Relaxed structures from a DFT study of these cases:
- the sublimation Cu2(C14H25N2O)2(s) → Cu2(C14H25N2O)2(g) (C14H25N2O has SMILES COC(=NC1CCCCC1)[N-]C1CCCCC1); molecular crystal, 2 formula units per primitive cell
- the sublimation 1/2 Cu2(C14H25N2O)2(s) → CuC14H25N2O(g) (C14H25N2O has SMILES COC(=NC1CCCCC1)[N-]C1CCCCC1); molecular crystal, 2 formula units per primitive cell
- gaseous Cu2(C14H25N2O)2 in the saturated vapor over solid Cu2(C14H25N2O)2 (C14H25N2O has SMILES COC(=NC1CCCCC1)[N-]C1CCCCC1); molecular crystal, 2 formula units per primitive cell
- gaseous CuC14H25N2O in the saturated vapor over solid Cu2(C14H25N2O)2 (C14H25N2O has SMILES COC(=NC1CCCCC1)[N-]C1CCCCC1); molecular crystal, 2 formula units per primitive cell
- gaseous Cu2(C14H25N2O)2 (C14H25N2O has SMILES COC(=NC1CCCCC1)[N-]C1CCCCC1); 2 formula units per primitive cell
- gaseous CuC14H25N2O, the monomer of Cu2(C14H25N2O)2 (C14H25N2O has SMILES COC(=NC1CCCCC1)[N-]C1CCCCC1); 2 formula units per primitive cell

They can include metastable forms, forms that only their symmetry keeps from distorting, and reference structures, such as a clean host or a free molecule. Many lattices were held, and may come from another functional.

The crystal (Cu2(C14H25N2O)2), relaxed in rev-vdW-DF2 with the lattice free:
{"group": "P2_1/c", "cell": {"a": 10.078, "b": 11.192, "c": 13.068, "beta": 107.29}, "sites": [["C", "4e", 0.0055, 0.6467, 0.7928], ["C", "4e", 0.0726, 0.0288, 0.1972], ["C", "4e", 0.0752, 0.5332, 0.3798], ["C", "4e", 0.076, 0.5241, 0.8061], ["C", "4e", 0.1436, 0.138, 0.7814], ["C", "4e", 0.1474, 0.089, 0.8919], ["C", "4e", 0.2377, 0.1698, 0.5357], ["C", "4e", 0.3001, 0.7175, 0.6316], ["C", "4e", 0.3194, 0.695, 0.0474], ["C", "4e", 0.335, 0.1363, 0.0536], ["C", "4e", 0.3504, 0.729, 0.2444], ["C", "4e", 0.4711, 0.6555, 0.0749], ["C", "4e", 0.4798, 0.0991, 0.3134], ["C", "4e", 0.4991, 0.1845, 0.2266], ["Cu", "4e", 0.4118, 0.522, 0.4147], ["H", "4e", 0.0071, 0.6845, 0.8713], ["H", "4e", 0.0208, 0.0368, 0.3467], ["H", "4e", 0.0649, 0.71, 0.7581], ["H", "4e", 0.0746, 0.566, 0.4594], ["H", "4e", 0.0893, 0.1508, 0.9289], ["H", "4e", 0.1184, 0.1188, 0.2063], ["H", "4e", 0.1386, 0.5261, 0.6616], ["H", "4e", 0.1388, 0.5974, 0.3498], ["H", "4e", 0.1503, 0.123, 0.5519], ["H", "4e", 0.1843, 0.5308, 0.8585], ["H", "4e", 0.1895, 0.6923, 0.613], ["H", "4e", 0.1969, 0.2252, 0.7904], ["H", "4e", 0.205, 0.0767, 0.7462], ["H", "4e", 0.2206, 0.1749, 0.4485], ["H", "4e", 0.2521, 0.6158, 0.0443], ["H", "4e", 0.2834, 0.6518, 0.2496], ["H", "4e", 0.2857, 0.7368, 0.9673], ["H", "4e", 0.3352, 0.1208, 0.573], ["H", "4e", 0.3406, 0.7056, 0.8052], ["H", "4e", 0.358, 0.6342, 0.628], ["H", "4e", 0.3694, 0.0723, 0.2925], ["H", "4e", 0.4306, 0.2375, 0.7236], ["H", "4e", 0.4601, 0.5168, 0.1892], ["H", "4e", 0.4642, 0.2348, 0.4278], ["H", "4e", 0.4855, 0.5925, 0.014], ["N", "4e", 0.2915, 0.0787, 0.9603], ["N", "4e", 0.4618, 0.1241, 0.122], ["O", "4e", 0.2429, 0.2127, 0.0819]]}

A free molecule (28 C, 2 Cu, 50 H, 4 N and 2 O atoms), relaxed in rev-vdW-DF2:
86
pbc="F F F"
H 2.776 -0.849 4.884
H 2.33 -1.951 3.533
H 3.343 -0.502 3.212
H -2.74 0.898 -4.896
H -2.228 2.004 -3.572
H -3.318 0.621 -3.214
H 3.279 4.795 0.629
H 4.295 5.316 1.985
H -3.152 -4.11 2.731
H -2.954 -4.813 4.346
H 3.253 4.006 -2.741
H 3.113 4.665 -4.381
H -3.405 -4.724 -0.61
H -4.474 -5.194 -1.944
H 2.762 4.2 3.601
H 1.854 5.345 2.602
H 5.233 3.264 0.867
H 4.802 2.944 2.555
H -0.488 -4.48 4.222
H -1.039 -5.43 2.833
H -3.662 -2.399 4.474
H -2.072 -2.649 5.212
H 0.639 4.386 -4.314
H 1.172 5.365 -2.938
H 3.773 2.235 -4.421
H 2.209 2.496 -5.208
H -2.946 -4.113 -3.589
H -2.052 -5.299 -2.626
H -5.312 -3.125 -0.779
H -4.916 -2.801 -2.474
H 0.631 3.148 2.82
H 1.056 3.485 1.132
H 3.99 1.083 1.083
H 3.092 2.241 0.087
H -1.022 -3.395 1.385
H 0.575 -3.633 2.114
H -2.026 -0.616 3.756
H -2.595 -1.566 2.371
H 1.074 3.373 -1.435
H -0.497 3.623 -2.212
H 2.082 0.507 -3.698
H 2.633 1.485 -2.325
H -0.762 -3.141 -2.855
H -1.153 -3.483 -1.159
H -4.002 -0.984 -1.006
H -3.118 -2.183 -0.046
H 2.576 1.66 3.05
H 0.042 -1.943 3.863
H 0.045 1.871 -3.897
H -2.662 -1.587 -3.015
O 1.325 -0.11 3.656
O -1.328 0.105 -3.654
C 0.865 -0.081 2.343
C -0.866 0.079 -2.343
N 1.328 0.871 1.535
N -0.028 -0.997 1.972
N 0.045 0.979 -1.979
N -1.348 -0.857 -1.527
Cu 0.716 0.964 -0.232
Cu -0.718 -0.967 0.232
C 2.514 -0.902 3.82
C -2.47 0.96 -3.834
C 3.623 4.512 1.642
C -2.533 -4.07 3.648
C 2.659 3.952 -3.673
C -3.766 -4.417 -1.611
C 2.41 4.394 2.569
C 4.379 3.182 1.56
C -1.088 -4.428 3.292
C -2.615 -2.663 4.248
C 1.212 4.35 -3.368
C 2.726 2.527 -4.231
C -2.575 -4.33 -2.569
C -4.474 -3.064 -1.494
C 1.484 3.257 2.128
C 3.452 2.046 1.118
C -0.476 -3.388 2.35
C -2.003 -1.623 3.306
C 0.553 3.35 -2.413
C 2.067 1.527 -3.277
C -1.599 -3.23 -2.141
C -3.498 -1.965 -1.065
C 2.227 1.915 2.034
C -0.553 -1.971 2.933
C 0.616 1.915 -2.953
C -2.295 -1.866 -2.012

A free molecule (28 C, 2 Cu, 50 H, 4 N and 2 O atoms), relaxed in rev-vdW-DF2:
86
pbc="F F F"
H 3.298 -0.695 3.232
H 2.699 -0.953 4.909
H 2.165 -2.044 3.581
H -2.79 0.831 -4.881
H -2.374 1.938 -3.524
H -3.344 0.458 -3.209
H 3.511 4.65 0.597
H 4.603 5.093 1.922
H -3.274 -4.006 2.714
H -3.171 -4.635 4.368
H 3.075 4.207 -2.675
H 2.856 4.937 -4.276
H -3.271 -4.796 -0.648
H -4.245 -5.337 -2.028
H 3.059 4.054 3.58
H 2.19 5.264 2.624
H 5.375 2.999 0.756
H 4.981 2.688 2.453
H -0.696 -4.346 4.356
H -1.191 -5.351 2.985
H -3.841 -2.208 4.349
H -2.297 -2.448 5.179
H 0.399 4.546 -4.151
H 0.932 5.482 -2.746
H 3.615 2.543 -4.456
H 2.017 2.773 -5.181
H -2.671 -4.232 -3.611
H -1.786 -5.36 -2.573
H -5.225 -3.278 -0.961
H -4.747 -2.975 -2.638
H 0.843 3.143 2.863
H 1.23 3.474 1.164
H 4.008 0.897 0.992
H 3.152 2.118 0.038
H -1.068 -3.384 1.45
H 0.486 -3.615 2.267
H -2.141 -0.485 3.637
H -2.653 -1.49 2.268
H 0.967 3.42 -1.337
H -0.638 3.636 -2.056
H 2.022 0.71 -3.767
H 2.576 1.645 -2.365
H -0.569 -3.159 -2.782
H -1.042 -3.479 -1.102
H -3.987 -1.093 -1.163
H -3.111 -2.236 -0.131
H 2.698 1.535 3.01
H -0.103 -1.836 3.911
H -0.076 1.991 -3.837
H -2.515 -1.685 -3.085
O 1.323 -0.118 3.656
O -1.316 0.127 -3.659
C 0.862 -0.088 2.344
C -0.859 0.092 -2.345
N 1.355 0.843 1.53
N -0.06 -0.977 1.979
N 0.024 1.012 -1.965
N -1.315 -0.871 -1.545
Cu 0.72 0.968 -0.227
Cu -0.717 -0.964 0.226
C 2.436 -1.008 3.845
C -2.528 0.885 -3.817
C 3.871 4.335 1.595
C -2.702 -3.932 3.659
C 2.454 4.172 -3.591
C -3.587 -4.526 -1.674
C 2.686 4.28 2.563
C 4.541 2.962 1.476
C -1.247 -4.329 3.396
C -2.789 -2.498 4.189
C 1.002 4.491 -3.224
C 2.564 2.78 -4.219
C -2.349 -4.411 -2.568
C -4.351 -3.199 -1.629
C 1.676 3.208 2.143
C 3.532 1.89 1.054
C -0.57 -3.343 2.44
C -2.111 -1.512 3.234
C 0.417 3.42 -2.3
C 1.979 1.707 -3.296
C -1.441 -3.265 -2.113
C -3.443 -2.054 -1.173
C 2.332 1.825 2.009
C -0.65 -1.899 2.954
C 0.523 2.016 -2.91
C -2.194 -1.927 -2.056

A free molecule (14 C, 1 Cu, 25 H, 2 N and 1 O atoms), relaxed in rev-vdW-DF2:
43
pbc="F F F"
H 1.494 1.571 2.574
H 0.61 2.367 1.224
H -0.274 1.315 2.379
H 2.59 1.781 -4.741
H 4.207 2.332 -4.27
H -4.441 -2.473 2.463
H -3.987 -2.73 4.157
H 3.4 2.85 -1.975
H 2.406 3.703 -3.166
H 4.027 -0.179 -4.194
H 4.382 0.498 -2.598
H -1.588 -2.91 3.522
H -2.541 -4.078 2.594
H -4.349 -0.289 3.656
H -2.685 -0.611 4.165
H 0.632 1.944 -2.989
H 0.982 2.623 -1.388
H 2.593 -1.238 -2.41
H 1.603 -0.38 -3.605
H -0.891 -2.861 1.122
H -2.562 -2.537 0.619
H -2.701 0.906 2.173
H -3.643 -0.276 1.252
H 2.438 0.684 -0.859
H -0.816 -0.727 2.342
Cu -1.359 -0.586 -1.661
N 0.511 -0.052 -1.218
O 1.026 0.323 1.036
C 0.115 -0.001 0.05
N -1.161 -0.3 0.308
C 0.678 1.461 1.849
C 3.292 1.849 -3.889
C -3.639 -2.298 3.204
C 2.66 2.7 -2.784
C 3.604 0.437 -3.382
C -2.36 -2.999 2.734
C -3.415 -0.79 3.352
C 1.413 2.022 -2.208
C 2.356 -0.237 -2.806
C -1.833 -2.379 1.437
C -2.886 -0.175 2.053
C 1.715 0.604 -1.697
C -1.603 -0.865 1.573

A free molecule (14 C, 1 Cu, 25 H, 2 N and 1 O atoms), relaxed in rev-vdW-DF2:
43
pbc="F F F"
H -2.531 -1.191 1.235
H -1.669 -2.753 1.047
H -0.963 -1.458 2.082
H 4.712 -2.4 -1.977
H 4.226 -3.854 -2.866
H -2.921 4.379 0.964
H -4.327 4.027 1.983
H 2.166 -4.052 -1.482
H 3.591 -4.001 -0.432
H 3.651 -1.755 -4.134
H 2.204 -2.692 -3.731
H -4.203 1.617 1.38
H -4.301 2.596 -0.091
H -2.211 4.206 3.343
H -2.938 2.598 3.47
H 3.211 -1.564 0.013
H 1.76 -2.499 0.432
H 1.814 -0.269 -3.251
H 3.241 -0.225 -2.199
H -2.547 0.814 -0.317
H -1.818 2.426 -0.403
H -0.469 2.396 3.113
H -0.58 3.371 1.636
H 0.721 -1.895 -1.74
H -1.916 0.68 2.11
Cu 1.576 1.589 0.199
N 1.073 -0.11 -0.694
O -0.83 -1.222 0.004
C 0.022 -0.152 0.122
N -0.116 0.857 0.995
C -1.541 -1.669 1.17
C 3.834 -2.97 -2.336
C -3.381 3.605 1.606
C 2.989 -3.399 -1.133
C 3.023 -2.09 -3.292
C -3.65 2.353 0.765
C -2.434 3.291 2.769
C 2.397 -2.183 -0.413
C 2.428 -0.879 -2.567
C -2.343 1.724 0.272
C -1.134 2.654 2.272
C 1.578 -1.298 -1.365
C -1.396 1.396 1.438
